Relaxed structures from a DFT study of a Si dangling bond (backed by three Si) near the interface of HfO2 on Si(001)

They can include metastable forms and reference structures, such as a clean host or a free molecule. Learned potentials proposed many of the starting structures, and made any amorphous part.

A reaction's end (H5Hf39O90Si104, net moment 1 μB), relaxed in r2SCAN:
238
Lattice="10.8885 0 0 0 10.8885 0 -0.3885 -0.5417 31.6355" pbc="T T T"
O 1.349 9.344 0.173
O 1.193 4.118 0.291
Si 7.663 8.386 0.353
Si 0.182 10.477 0.4
Si 5.349 10.678 0.416
Si 2.432 3.062 0.513
Si 7.394 3.076 0.503
Si 5.881 5.021 0.693
Si 10.861 5.148 0.655
Si 2.4 8.196 0.683
Si 1.264 1.309 1.673
Si 9.35 9.468 1.683
Si 6.592 1.294 1.804
Si 4.028 4.089 1.882
Si 6.748 6.809 1.892
Si 3.936 9.472 1.881
Si 9.315 4.032 1.998
Si 1.153 6.715 1.965
Si 8.05 -0.034 3.107
Si 2.569 -0.001 3.17
Si 5.27 2.636 3.235
Si 10.756 2.593 3.154
Si 2.628 5.417 3.247
Si 5.306 8.112 3.224
Si 10.647 8.132 3.189
Si 8.057 5.473 3.319
Si 9.384 1.288 4.544
Si 1.233 4.008 4.529
Si 1.175 9.506 4.513
Si 6.693 9.505 4.522
Si 3.915 1.306 4.598
Si 6.641 4.041 4.57
Si 3.938 6.786 4.613
Si 9.412 6.8 4.662
Si 5.315 -0.052 5.908
Si 10.722 -0.056 5.924
Si 2.563 2.676 5.941
Si 8.028 2.674 5.901
Si 5.286 5.395 5.949
Si 10.787 5.386 5.923
Si 2.54 8.151 5.909
Si 8.008 8.159 5.946
Si 1.192 1.317 7.279
Si 6.662 1.318 7.284
Si 3.921 4.04 7.314
Si 9.391 4.039 7.26
Si 1.225 6.763 7.304
Si 6.652 6.78 7.283
Si 3.931 9.489 7.261
Si 9.372 9.493 7.319
Si 2.571 -0.038 8.613
Si 10.735 2.687 8.638
Si 8.034 5.414 8.607
Si 5.272 8.122 8.635
Si 8.006 -0.037 8.675
Si 5.296 2.672 8.656
Si 2.574 5.406 8.685
Si 10.73 8.115 8.661
Si 3.903 1.309 10.004
Si 9.382 1.342 10.009
Si 1.194 4.032 10.032
Si 6.677 4.072 9.972
Si 9.369 6.743 10.02
Si 3.951 6.767 10.034
Si 1.23 9.491 9.984
Si 6.614 9.479 10.017
Si -0.115 -0.019 11.335
Si 8.033 2.739 11.342
Si 5.239 -0.048 11.378
Si 2.557 2.664 11.391
Si 5.32 5.387 11.374
Si 10.733 5.397 11.403
Si 2.576 8.14 11.363
Si 7.958 8.077 11.357
Si 6.593 1.418 12.623
Si 9.365 9.486 12.583
Si 3.948 4.024 12.723
Si 1.251 6.762 12.723
Si 1.206 1.314 12.792
Si 9.375 4.05 12.794
Si 6.635 6.719 12.806
Si 3.892 9.476 12.789
Si 7.996 0.034 13.807
Si 10.697 8.14 13.958
Si 5.281 2.687 14.132
Si 2.654 5.404 14.092
Si 5.228 8.074 14.141
Si 2.551 -0.041 14.194
Si -0.117 2.715 14.167
Si 8.005 5.36 14.206
Si 6.689 9.586 15.152
Si 9.247 1.311 15.3
Si 9.474 6.76 15.411
Si 1.125 9.412 15.434
Si 1.317 4.086 15.514
Si 3.969 1.297 15.565
Si 6.601 4.016 15.609
Si 3.927 6.716 15.637
Si 8.115 8.335 16.437
Si 10.328 10.593 16.563
Si 0.341 5.859 16.719
Si 1.988 7.61 16.661
Si 5.558 -0.022 16.751
Si 7.69 2.285 16.788
Si 2.912 2.955 16.89
Si 5.144 5.197 17.106
O 9.18 9.477 17.201
O 6.645 1.099 17.325
O 6.976 7.641 17.325
O 4.031 4.012 17.567
O 10.578 0.426 18.022
H 8.392 2.828 17.976
O 5.003 9.887 17.961
H 2.172 8.04 18.065
O -0.02 5.413 18.228
O 2.339 2.32 18.281
O 5.726 5.756 18.533
Hf 5.966 8 19.031
Hf 9.213 10.238 19.311
O 7.704 8.987 19.398
Hf 0.983 1.404 19.464
O 1.664 10.3 19.541
O 3.902 7.897 19.576
Hf 3.67 10.008 19.708
O 10.56 2.844 19.78
O 8.566 6.154 19.843
O 8.069 0.909 19.882
O 4.321 1.071 19.922
O 5.963 3.022 20.034
Hf 10.103 4.864 19.973
Hf 3.928 3.177 20.208
O 10.101 8.751 20.304
O 2.468 4.566 20.479
Hf 6.82 4.961 20.451
O 5.481 9.738 20.625
O 8.494 3.782 20.663
O 6.506 7.132 20.743
O 10.473 0.385 20.782
Hf 6.233 0.908 20.776
O 2.073 1.976 21.069
O 4.803 5.069 21.053
Hf 3.329 6.631 21.14
Hf 8.37 7.86 21.172
Hf 9.196 2.015 21.386
O 0.338 5.292 21.544
Hf 0.849 9.591 21.478
O 1.513 7.658 21.576
O 2.944 10.079 21.636
O 7.627 9.905 21.876
O 7.296 1.948 22.191
O 4.029 2.893 22.238
Hf 1.653 3.824 22.284
O 4.413 7.683 22.332
O 9.13 6.363 22.414
O 6.89 4.944 22.5
O 5.226 0.481 22.647
O -0.234 2.84 22.554
Hf 3.18 0.877 22.753
Hf 5.693 9.132 22.756
O 3.02 5.452 22.931
O 10.185 8.752 22.853
Hf 0.153 6.782 23.001
Hf 4.999 4.544 23.224
O 7.409 7.976 23.24
O 1.071 -0.219 23.253
O 9.216 0.785 23.396
O 2.029 2.28 23.686
Hf 8.617 9.771 23.718
Hf 7.83 6.022 24.016
Hf 0.197 1.499 24.089
Hf 6.775 1.494 24.105
O 0.853 5.059 24.063
O 1.628 7.752 24.345
O 5.936 3.242 24.407
O 6.682 10.365 24.412
O 3.284 -0.223 24.511
O 5.722 6.011 24.507
O 9.927 6.677 24.841
O 4.958 8.619 24.759
Hf 2.607 6.013 24.955
O 3.655 4.269 25.089
O 8.539 4.435 25.215
Hf 1.643 9.593 25.279
O 0.232 2.881 25.539
O 5.145 1.33 25.625
O 8.855 9.638 25.709
O 0.704 0.417 25.795
O 7.99 1.532 25.77
Hf 10.512 4.829 25.772
O 7.644 7.066 25.833
Hf 4.745 10.285 25.929
Hf 5.669 7.275 26.087
Hf 4.394 3.012 26.392
O 3.662 6.848 26.488
O 1.405 5.692 26.554
Hf 9.394 7.791 26.577
O 0.334 8.726 26.739
O 3.024 9.49 26.8
Hf 7.803 3.304 26.857
O 5.953 4.216 26.871
O 6.22 9.219 27.055
Hf 7.998 -0.116 27.318
O 2.493 2.717 27.314
Hf 0.475 1.844 27.359
O 9.778 3.409 27.366
O 9.88 6.013 27.516
O 9.806 0.522 27.873
O 4.447 0.332 27.964
O 7.084 1.72 28.028
Hf 2.348 6.71 28.128
O 6.132 6.747 28.099
O 8.882 8.924 28.217
O 1.423 0.238 28.549
O 4.712 2.982 28.698
O 7.818 4.336 28.749
O 3.678 5.32 28.688
Hf -0.078 9.74 28.685
Hf 5.854 4.908 28.856
Hf 3.113 9.951 28.853
Hf 10.102 4.647 29.024
O 1.618 8.482 29.02
O 0.536 2.998 29.092
Hf 2.514 3.641 29.123
O 6.907 -0.428 29.202
O 1.203 5.395 29.179
O 4.348 8.409 29.198
Hf 6.34 8.491 29.171
Hf 5.626 1.197 29.292
O 7.515 7.373 30.463
O 10.222 10.243 30.526
O 4.369 -0.103 30.641
O 2.782 2.436 30.705
O 5.38 4.931 30.788
O 9.768 5.096 30.932
H 7.974 2.299 31.016
H 5.77 2.211 31.111
H 2.664 6.984 31.16
O 6.073 8.984 31.56

A reaction's end (H5Hf39O90Si104, net moment 1 μB), relaxed in r2SCAN:
238
Lattice="10.8885 0 0 0 10.8885 0 -0.3885 -0.5417 31.6355" pbc="T T T"
O 1.337 9.352 0.156
O 1.194 4.158 0.262
Si 7.644 8.384 0.381
Si 0.166 10.482 0.395
Si 5.369 10.715 0.427
Si 2.407 3.081 0.533
Si -0.007 5.21 0.645
Si 7.44 3.183 0.733
Si 5.826 4.982 0.718
Si 2.399 8.222 0.684
Si 1.239 1.319 1.669
Si 9.333 9.479 1.69
Si 6.541 1.338 1.844
Si 9.311 4.035 1.906
Si 3.976 4.109 1.923
Si 6.699 6.799 1.891
Si 3.934 9.505 1.874
Si 1.152 6.753 1.974
Si 8.021 -0.018 3.108
Si 10.729 2.609 3.133
Si 2.555 0.02 3.168
Si 5.286 8.128 3.225
Si 10.633 8.156 3.2
Si 5.221 2.662 3.279
Si 2.594 5.445 3.274
Si 8.056 5.472 3.286
Si 9.361 1.308 4.535
Si 1.194 4.017 4.525
Si 1.162 9.528 4.516
Si 6.671 9.518 4.524
Si 3.878 1.318 4.623
Si 6.633 4.066 4.569
Si 3.919 6.809 4.623
Si 9.387 6.805 4.649
Si 5.295 -0.04 5.915
Si 10.704 -0.033 5.92
Si 2.529 2.697 5.949
Si 8.009 2.69 5.902
Si 10.762 5.401 5.924
Si 2.523 8.172 5.918
Si 7.992 8.169 5.941
Si 5.276 5.418 5.95
Si 1.167 1.333 7.287
Si 6.645 1.332 7.285
Si 3.905 4.056 7.31
Si 9.372 4.053 7.264
Si 1.207 6.776 7.303
Si 6.638 6.797 7.289
Si 3.914 9.504 7.272
Si 9.356 9.506 7.311
Si 2.554 -0.021 8.618
Si 10.715 2.703 8.646
Si 8.018 5.429 8.612
Si 5.258 8.137 8.642
Si 7.993 -0.025 8.672
Si 5.279 2.688 8.655
Si 2.561 5.421 8.684
Si 10.714 8.131 8.659
Si 3.889 1.324 10.007
Si 9.365 1.353 10.012
Si 1.182 4.046 10.033
Si 6.662 4.084 9.974
Si 3.938 6.778 10.037
Si 9.357 6.757 10.021
Si 1.216 9.503 9.986
Si 6.604 9.492 10.019
Si -0.128 -0.007 11.337
Si 8.019 2.751 11.344
Si 5.228 -0.035 11.379
Si 2.545 2.678 11.394
Si 5.308 5.398 11.377
Si 10.723 5.411 11.404
Si 7.947 8.089 11.359
Si 2.565 8.152 11.365
Si 6.583 1.428 12.626
Si 9.356 9.495 12.585
Si 3.939 4.034 12.726
Si 1.243 6.771 12.726
Si 1.196 1.325 12.794
Si 9.367 4.06 12.794
Si 6.626 6.729 12.807
Si 3.884 9.486 12.79
Si 7.989 0.046 13.809
Si 10.69 8.149 13.959
Si 5.273 2.696 14.134
Si 2.648 5.415 14.097
Si 5.22 8.084 14.143
Si 2.544 -0.03 14.194
Si -0.125 2.726 14.17
Si 7.998 5.37 14.207
Si 6.685 9.594 15.152
Si 9.241 1.32 15.303
Si 9.471 6.766 15.413
Si 1.121 9.419 15.431
Si 1.314 4.092 15.518
Si 3.964 1.303 15.567
Si 6.597 4.022 15.61
Si 3.924 6.724 15.643
Si 8.113 8.341 16.434
Si 10.327 10.6 16.559
Si 0.34 5.865 16.72
Si 1.984 7.619 16.663
Si 5.555 -0.017 16.751
Si 7.684 2.291 16.791
Si 2.913 2.961 16.894
Si 5.145 5.203 17.108
O 9.179 9.484 17.2
O 6.638 1.105 17.331
O 6.977 7.647 17.327
O 4.032 4.017 17.574
O 10.586 0.426 18.021
H 8.384 2.836 17.981
O 5.003 9.888 17.962
H 2.163 8.051 18.067
O -0.015 5.414 18.23
O 2.35 2.321 18.29
O 5.735 5.755 18.535
Hf 5.974 7.997 19.035
Hf 9.225 10.229 19.308
O 7.716 8.979 19.403
Hf 0.992 1.395 19.462
O 1.67 10.292 19.538
O 3.907 7.887 19.575
Hf 3.674 9.997 19.702
O 10.57 2.836 19.783
O 8.574 6.147 19.845
O 8.08 0.896 19.881
O 4.326 1.06 19.928
O 5.971 3.011 20.028
Hf 10.111 4.856 19.971
Hf 3.936 3.167 20.201
O 10.113 8.741 20.301
Hf 6.828 4.954 20.444
O 2.477 4.556 20.482
O 5.488 9.725 20.619
O 8.501 3.773 20.657
O 6.516 7.128 20.749
O 10.483 0.375 20.783
Hf 6.242 0.898 20.77
O 4.812 5.059 21.05
O 2.083 1.966 21.069
Hf 3.334 6.616 21.134
Hf 8.384 7.849 21.173
Hf 9.206 2.007 21.382
O 0.346 5.276 21.544
Hf 0.857 9.577 21.476
O 1.519 7.643 21.576
O 2.949 10.067 21.632
O 7.629 9.892 21.882
O 7.306 1.941 22.183
O 4.045 2.879 22.236
Hf 1.662 3.809 22.284
O 4.418 7.668 22.327
O 9.138 6.348 22.415
O 6.9 4.94 22.494
O 5.243 0.468 22.642
O -0.225 2.824 22.558
Hf 3.198 0.866 22.742
Hf 5.702 9.111 22.748
O 10.185 8.736 22.849
O 3.034 5.436 22.929
Hf 0.16 6.765 23
Hf 5.015 4.53 23.219
O 7.418 7.963 23.247
O 1.074 -0.246 23.26
O 9.221 0.771 23.398
O 2.041 2.259 23.681
Hf 8.623 9.755 23.719
Hf 7.839 6.008 24.017
Hf 0.21 1.479 24.087
Hf 6.789 1.488 24.095
O 0.865 5.042 24.06
O 1.639 7.733 24.342
O 5.978 3.245 24.404
O 6.68 10.356 24.427
O 3.304 -0.251 24.493
O 5.73 5.994 24.511
O 9.938 6.656 24.841
O 4.973 8.592 24.751
Hf 2.62 5.997 24.947
O 3.666 4.245 25.082
O 8.55 4.417 25.212
Hf 1.663 9.577 25.267
O 0.257 2.861 25.54
O 5.139 1.332 25.593
O 8.87 9.613 25.708
O 0.729 0.398 25.793
O 8 1.515 25.766
Hf 10.52 4.802 25.773
O 7.656 7.041 25.844
Hf 4.79 10.273 25.894
Hf 5.679 7.257 26.095
Hf 4.396 2.999 26.392
O 1.414 5.662 26.544
O 3.664 6.834 26.487
Hf 9.414 7.764 26.579
O 0.355 8.704 26.735
O 3.061 9.486 26.787
Hf 7.808 3.29 26.851
O 5.948 4.192 26.894
O 6.238 9.201 27.048
Hf 8.019 -0.133 27.31
O 2.527 2.692 27.332
Hf 0.493 1.824 27.357
O 9.783 3.376 27.361
O 9.896 5.982 27.517
O 4.503 0.323 27.94
O 9.83 0.495 27.865
O 7.108 1.705 28.022
Hf 2.334 6.667 28.116
O 6.124 6.738 28.111
O 8.903 8.897 28.219
O 1.444 0.219 28.55
O 7.829 4.338 28.741
O 3.688 5.295 28.671
Hf -0.061 9.72 28.69
O 4.742 2.954 28.766
Hf 3.133 9.929 28.807
Hf 5.859 4.896 28.878
Hf 10.096 4.609 29.039
O 1.651 8.461 29.002
O 0.562 2.97 29.083
Hf 2.531 3.619 29.147
O 6.947 -0.44 29.19
O 1.216 5.359 29.18
Hf 6.377 8.483 29.176
Hf 5.643 1.167 29.277
O 4.396 8.452 29.253
H 9.21 2.675 30.175
O 7.493 7.358 30.491
O 10.214 10.245 30.515
O 4.438 -0.023 30.651
O 2.79 2.436 30.742
O 5.361 4.872 30.797
H 7.236 2.295 30.883
O 9.803 5.188 30.92
H 2.661 6.997 31.166
O 6.099 9.026 31.583

A reaction's end (H5Hf39O90Si104, net moment 1 μB), relaxed in r2SCAN:
238
Lattice="10.8885 0 0 0 10.8885 0 -0.3885 -0.5417 31.6355" pbc="T T T"
O 1.327 9.339 0.158
O 1.171 4.129 0.268
Si 7.635 8.374 0.374
Si 0.163 10.475 0.394
Si 5.344 10.688 0.42
Si 2.402 3.071 0.529
Si 7.412 3.191 0.742
Si 5.808 4.995 0.704
Si 10.86 5.183 0.651
Si 2.387 8.205 0.681
Si 1.236 1.31 1.67
Si 9.325 9.472 1.681
Si 6.542 1.317 1.814
Si 9.278 4.013 1.914
Si 3.967 4.112 1.911
Si 6.694 6.795 1.892
Si 3.919 9.486 1.877
Si 1.137 6.736 1.968
Si 8.018 -0.024 3.099
Si 10.722 2.603 3.131
Si 2.55 0.012 3.168
Si 5.282 8.121 3.225
Si 10.628 8.15 3.193
Si 5.231 2.669 3.252
Si 2.587 5.44 3.271
Si 8.049 5.473 3.289
Si 9.355 1.302 4.531
Si 1.188 4.012 4.522
Si 1.156 9.52 4.514
Si 6.666 9.516 4.52
Si 3.884 1.316 4.607
Si 6.631 4.063 4.565
Si 3.913 6.801 4.621
Si 9.384 6.806 4.648
Si 5.294 -0.039 5.909
Si 10.699 -0.039 5.917
Si 2.531 2.693 5.939
Si 8.005 2.686 5.898
Si 5.271 5.411 5.948
Si 10.758 5.398 5.921
Si 2.519 8.167 5.915
Si 7.989 8.169 5.939
Si 1.167 1.329 7.279
Si 6.642 1.33 7.283
Si 9.369 4.05 7.26
Si 3.901 4.051 7.307
Si 1.204 6.772 7.301
Si 6.635 6.794 7.283
Si 3.912 9.503 7.265
Si 9.352 9.504 7.311
Si 2.552 -0.023 8.614
Si 10.715 2.7 8.639
Si 8.015 5.426 8.608
Si 5.256 8.136 8.636
Si 7.99 -0.026 8.672
Si 5.277 2.685 8.653
Si 2.558 5.418 8.681
Si 10.712 8.128 8.657
Si 3.887 1.321 10.004
Si 9.365 1.352 10.009
Si 1.18 4.044 10.031
Si 6.659 4.082 9.971
Si 3.936 6.777 10.033
Si 9.354 6.754 10.019
Si 1.214 9.501 9.983
Si 6.601 9.49 10.016
Si -0.129 -0.008 11.334
Si 8.019 2.75 11.341
Si 5.226 -0.037 11.377
Si 2.543 2.676 11.392
Si 5.306 5.398 11.374
Si 10.721 5.409 11.402
Si 7.945 8.088 11.357
Si 2.563 8.151 11.363
Si 6.582 1.427 12.624
Si 9.355 9.495 12.583
Si 3.937 4.033 12.723
Si 1.241 6.77 12.723
Si 1.195 1.323 12.792
Si 9.365 4.059 12.793
Si 6.624 6.728 12.806
Si 3.882 9.485 12.788
Si 7.988 0.045 13.807
Si 10.689 8.149 13.957
Si 5.272 2.695 14.132
Si 2.647 5.414 14.095
Si 5.219 8.084 14.142
Si 2.543 -0.03 14.193
Si -0.126 2.726 14.168
Si 7.997 5.37 14.205
Si 6.684 9.594 15.151
Si 9.241 1.319 15.302
Si 9.47 6.766 15.412
Si 1.119 9.419 15.431
Si 1.313 4.092 15.517
Si 3.964 1.304 15.566
Si 6.596 4.022 15.608
Si 3.923 6.724 15.641
Si 8.113 8.342 16.434
Si 10.326 10.6 16.56
Si 0.338 5.865 16.719
Si 1.983 7.619 16.662
Si 5.555 -0.016 16.751
Si 7.684 2.292 16.789
Si 2.913 2.962 16.893
Si 5.145 5.204 17.108
O 9.178 9.485 17.201
O 6.638 1.107 17.33
O 6.976 7.649 17.327
O 4.032 4.018 17.574
O 10.585 0.427 18.023
H 8.383 2.837 17.979
O 5.005 9.89 17.962
H 2.163 8.052 18.066
O -0.017 5.415 18.229
O 2.349 2.324 18.29
O 5.734 5.757 18.535
Hf 5.975 8 19.035
Hf 9.223 10.232 19.311
O 7.716 8.98 19.404
Hf 0.991 1.398 19.462
O 1.671 10.296 19.54
O 3.909 7.892 19.577
Hf 3.677 10.002 19.704
O 10.569 2.839 19.784
O 8.574 6.149 19.847
O 8.079 0.9 19.885
O 4.325 1.065 19.928
O 5.971 3.015 20.033
Hf 10.112 4.859 19.972
Hf 3.935 3.173 20.199
O 10.113 8.745 20.304
Hf 6.829 4.958 20.448
O 2.478 4.562 20.481
O 5.491 9.733 20.621
O 8.501 3.776 20.66
O 6.516 7.13 20.75
O 10.483 0.379 20.785
Hf 6.241 0.907 20.774
O 2.082 1.972 21.068
O 4.813 5.064 21.051
Hf 3.336 6.622 21.136
Hf 8.383 7.853 21.176
Hf 9.207 2.01 21.385
O 0.346 5.28 21.545
Hf 0.858 9.582 21.477
O 1.52 7.648 21.576
O 2.951 10.072 21.633
O 7.637 9.891 21.883
O 7.308 1.944 22.19
O 4.043 2.886 22.234
Hf 1.664 3.814 22.284
O 4.42 7.674 22.33
O 9.14 6.351 22.418
O 6.901 4.939 22.499
O 5.244 0.474 22.644
O -0.224 2.829 22.559
Hf 3.199 0.87 22.744
Hf 5.706 9.117 22.75
O 3.033 5.444 22.929
O 10.191 8.74 22.854
Hf 0.163 6.77 23.001
Hf 5.012 4.536 23.219
O 7.421 7.964 23.25
O 1.078 -0.237 23.259
O 9.222 0.776 23.407
O 2.043 2.265 23.683
Hf 8.627 9.758 23.723
Hf 7.843 6.009 24.022
Hf 0.212 1.485 24.089
Hf 6.794 1.491 24.105
O 0.866 5.047 24.063
O 1.641 7.74 24.341
O 5.955 3.239 24.409
O 6.687 10.36 24.421
O 3.31 -0.244 24.495
O 5.737 5.995 24.514
O 9.941 6.659 24.845
O 4.98 8.598 24.754
Hf 2.619 6.005 24.95
O 3.668 4.257 25.08
O 8.552 4.419 25.225
Hf 1.668 9.583 25.268
O 0.259 2.867 25.542
O 5.153 1.326 25.61
O 8.868 9.619 25.714
O 0.734 0.404 25.792
O 7.998 1.518 25.781
Hf 10.525 4.81 25.776
O 7.662 7.048 25.844
Hf 4.787 10.274 25.905
Hf 5.685 7.26 26.095
Hf 4.412 3.01 26.38
O 3.669 6.848 26.481
O 1.42 5.672 26.551
Hf 9.418 7.773 26.58
O 0.358 8.713 26.732
O 3.059 9.498 26.791
Hf 7.82 3.288 26.874
O 5.963 4.191 26.9
O 6.239 9.202 27.054
Hf 8.023 -0.131 27.327
O 2.548 2.691 27.325
Hf 0.509 1.83 27.355
O 9.796 3.384 27.372
O 9.905 5.992 27.525
O 9.839 0.505 27.865
O 4.51 0.321 27.958
O 7.115 1.702 28.048
Hf 2.357 6.681 28.122
O 6.136 6.733 28.106
O 8.913 8.906 28.222
O 1.451 0.226 28.55
O 3.703 5.292 28.647
Hf -0.054 9.725 28.687
O 4.756 2.956 28.782
O 7.837 4.329 28.759
Hf 3.135 9.936 28.824
Hf 5.875 4.896 28.889
Hf 10.126 4.624 29.035
O 1.648 8.47 29.007
O 0.588 2.984 29.072
Hf 2.554 3.622 29.14
O 6.942 -0.448 29.204
O 1.233 5.374 29.189
O 4.373 8.418 29.225
Hf 6.359 8.476 29.178
Hf 5.645 1.167 29.297
H 9.546 2.032 30.195
H 8.886 2.373 30.29
O 7.489 7.351 30.484
O 10.224 10.252 30.514
O 4.404 -0.062 30.64
O 2.789 2.434 30.739
O 5.326 4.924 30.797
O 9.79 5.15 30.918
H 2.655 6.987 31.164
O 6.075 9.001 31.571

A reaction's end (H5Hf39O90Si104, net moment 1 μB), relaxed in r2SCAN:
238
Lattice="10.8885 0 0 0 10.8885 0 -0.3885 -0.5417 31.6355" pbc="T T T"
O 1.35 9.344 0.172
O 1.194 4.118 0.291
Si 7.663 8.386 0.353
Si 0.182 10.477 0.4
Si 5.349 10.678 0.416
Si 2.432 3.062 0.513
Si 7.393 3.076 0.503
Si 5.881 5.021 0.694
Si 10.861 5.148 0.656
Si 2.399 8.196 0.683
Si 1.264 1.309 1.673
Si 9.35 9.468 1.683
Si 6.592 1.294 1.804
Si 4.028 4.089 1.882
Si 6.748 6.809 1.893
Si 3.936 9.472 1.881
Si 9.315 4.032 1.997
Si 1.153 6.715 1.965
Si 8.05 -0.034 3.107
Si 2.569 -0.001 3.17
Si 5.27 2.636 3.235
Si 10.756 2.593 3.153
Si 2.628 5.417 3.247
Si 5.306 8.112 3.224
Si 10.647 8.132 3.189
Si 8.057 5.472 3.319
Si 9.384 1.288 4.544
Si 1.233 4.008 4.529
Si 1.175 9.506 4.513
Si 6.693 9.505 4.522
Si 3.914 1.306 4.598
Si 6.641 4.041 4.57
Si 3.938 6.786 4.614
Si 9.412 6.8 4.662
Si 5.315 -0.052 5.908
Si 10.721 -0.056 5.924
Si 2.563 2.676 5.941
Si 8.028 2.674 5.901
Si 5.286 5.395 5.95
Si 10.787 5.386 5.923
Si 2.539 8.151 5.909
Si 8.008 8.159 5.947
Si 1.192 1.316 7.279
Si 6.662 1.318 7.284
Si 3.921 4.04 7.314
Si 9.391 4.039 7.26
Si 1.225 6.763 7.304
Si 6.652 6.78 7.283
Si 3.931 9.489 7.261
Si 9.372 9.492 7.319
Si 2.571 -0.038 8.613
Si 10.735 2.687 8.638
Si 8.034 5.414 8.607
Si 5.272 8.122 8.635
Si 8.006 -0.037 8.675
Si 5.296 2.672 8.656
Si 2.574 5.406 8.685
Si 10.73 8.115 8.661
Si 3.902 1.309 10.004
Si 9.382 1.342 10.009
Si 1.194 4.033 10.033
Si 6.676 4.072 9.972
Si 9.368 6.744 10.02
Si 3.951 6.767 10.035
Si 1.23 9.491 9.984
Si 6.614 9.479 10.017
Si -0.116 -0.019 11.335
Si 8.032 2.739 11.342
Si 5.239 -0.048 11.378
Si 2.557 2.664 11.391
Si 5.32 5.387 11.374
Si 10.733 5.398 11.403
Si 2.576 8.14 11.364
Si 7.958 8.077 11.357
Si 6.593 1.418 12.623
Si 9.365 9.486 12.583
Si 3.948 4.024 12.723
Si 1.25 6.763 12.723
Si 1.206 1.314 12.792
Si 9.375 4.05 12.794
Si 6.635 6.719 12.806
Si 3.892 9.476 12.789
Si 7.996 0.035 13.807
Si 10.697 8.141 13.958
Si 5.281 2.687 14.132
Si 2.654 5.405 14.092
Si 5.228 8.074 14.141
Si 2.551 -0.04 14.194
Si -0.117 2.716 14.167
Si 8.005 5.361 14.206
Si 6.689 9.586 15.152
Si 9.247 1.311 15.3
Si 9.474 6.761 15.412
Si 1.125 9.412 15.434
Si 1.317 4.086 15.514
Si 3.969 1.298 15.565
Si 6.601 4.016 15.609
Si 3.927 6.716 15.637
Si 8.115 8.335 16.437
Si 10.328 10.593 16.563
Si 0.341 5.859 16.719
Si 1.988 7.61 16.661
Si 5.558 -0.021 16.751
Si 7.691 2.285 16.787
Si 2.912 2.956 16.89
Si 5.144 5.198 17.106
O 9.18 9.478 17.201
O 6.645 1.099 17.325
O 6.975 7.642 17.325
O 4.03 4.012 17.567
O 10.578 0.426 18.022
H 8.393 2.828 17.976
O 5.003 9.888 17.961
H 2.173 8.039 18.065
O -0.02 5.413 18.228
O 2.338 2.32 18.28
O 5.726 5.756 18.533
Hf 5.966 8 19.031
Hf 9.213 10.238 19.311
O 7.704 8.987 19.398
Hf 0.983 1.404 19.464
O 1.664 10.3 19.54
O 3.902 7.897 19.576
Hf 3.67 10.008 19.708
O 10.56 2.844 19.78
O 8.566 6.154 19.843
O 8.069 0.908 19.882
O 4.321 1.071 19.921
O 5.964 3.022 20.034
Hf 10.103 4.864 19.973
Hf 3.928 3.178 20.208
O 10.102 8.751 20.304
O 2.469 4.566 20.479
Hf 6.82 4.961 20.45
O 5.481 9.738 20.625
O 8.494 3.782 20.663
O 6.507 7.132 20.743
O 10.473 0.385 20.782
Hf 6.233 0.908 20.776
O 2.074 1.976 21.068
O 4.803 5.069 21.053
Hf 3.329 6.631 21.14
Hf 8.37 7.86 21.172
Hf 9.196 2.015 21.386
O 0.338 5.292 21.544
Hf 0.85 9.591 21.478
O 1.513 7.658 21.576
O 2.944 10.079 21.635
O 7.628 9.904 21.875
O 7.296 1.948 22.191
O 4.03 2.892 22.238
Hf 1.653 3.824 22.284
O 4.413 7.683 22.332
O 9.13 6.363 22.414
O 6.89 4.944 22.5
O 5.226 0.481 22.647
O -0.234 2.84 22.554
Hf 3.18 0.877 22.752
Hf 5.693 9.131 22.756
O 3.021 5.452 22.931
O 10.185 8.752 22.853
Hf 0.154 6.782 23.001
Hf 4.999 4.544 23.224
O 7.409 7.976 23.24
O 1.071 -0.219 23.253
O 9.216 0.785 23.396
O 2.029 2.28 23.686
Hf 8.617 9.771 23.717
Hf 7.83 6.022 24.016
Hf 0.198 1.499 24.089
Hf 6.775 1.494 24.105
O 0.854 5.059 24.063
O 1.629 7.752 24.345
O 5.938 3.243 24.407
O 6.682 10.365 24.412
O 3.284 -0.224 24.511
O 5.722 6.011 24.507
O 9.927 6.677 24.841
O 4.958 8.619 24.758
Hf 2.607 6.013 24.954
O 3.655 4.269 25.089
O 8.539 4.435 25.215
Hf 1.643 9.593 25.278
O 0.232 2.88 25.539
O 5.145 1.33 25.624
O 8.856 9.638 25.709
O 0.704 0.416 25.795
O 7.991 1.532 25.77
Hf 10.512 4.829 25.772
O 7.645 7.066 25.833
Hf 4.746 10.285 25.929
Hf 5.669 7.275 26.087
Hf 4.394 3.012 26.392
O 3.662 6.848 26.487
O 1.405 5.692 26.554
Hf 9.395 7.791 26.576
O 0.335 8.726 26.739
O 3.025 9.491 26.799
Hf 7.803 3.304 26.857
O 5.953 4.216 26.872
O 6.22 9.219 27.055
Hf 7.998 -0.116 27.318
O 2.494 2.716 27.314
Hf 0.475 1.844 27.359
O 9.778 3.409 27.365
O 9.881 6.013 27.516
O 9.806 0.522 27.873
O 4.447 0.332 27.963
O 7.085 1.72 28.028
Hf 2.348 6.71 28.128
O 6.131 6.747 28.099
O 8.883 8.924 28.217
O 1.423 0.238 28.548
O 4.712 2.981 28.698
O 7.818 4.336 28.749
O 3.678 5.32 28.687
Hf -0.077 9.74 28.685
Hf 5.854 4.908 28.856
Hf 3.113 9.951 28.852
Hf 10.102 4.647 29.024
O 1.619 8.482 29.02
O 0.536 2.998 29.092
Hf 2.514 3.641 29.123
O 6.907 -0.428 29.202
O 1.203 5.395 29.179
O 4.348 8.409 29.197
Hf 6.34 8.491 29.171
Hf 5.627 1.197 29.292
O 7.514 7.373 30.463
O 10.222 10.243 30.526
O 4.369 -0.104 30.641
O 2.783 2.435 30.705
O 5.38 4.93 30.788
O 9.768 5.096 30.931
H 7.973 2.3 31.016
H 5.77 2.211 31.112
H 2.664 6.984 31.16
O 6.073 8.984 31.56
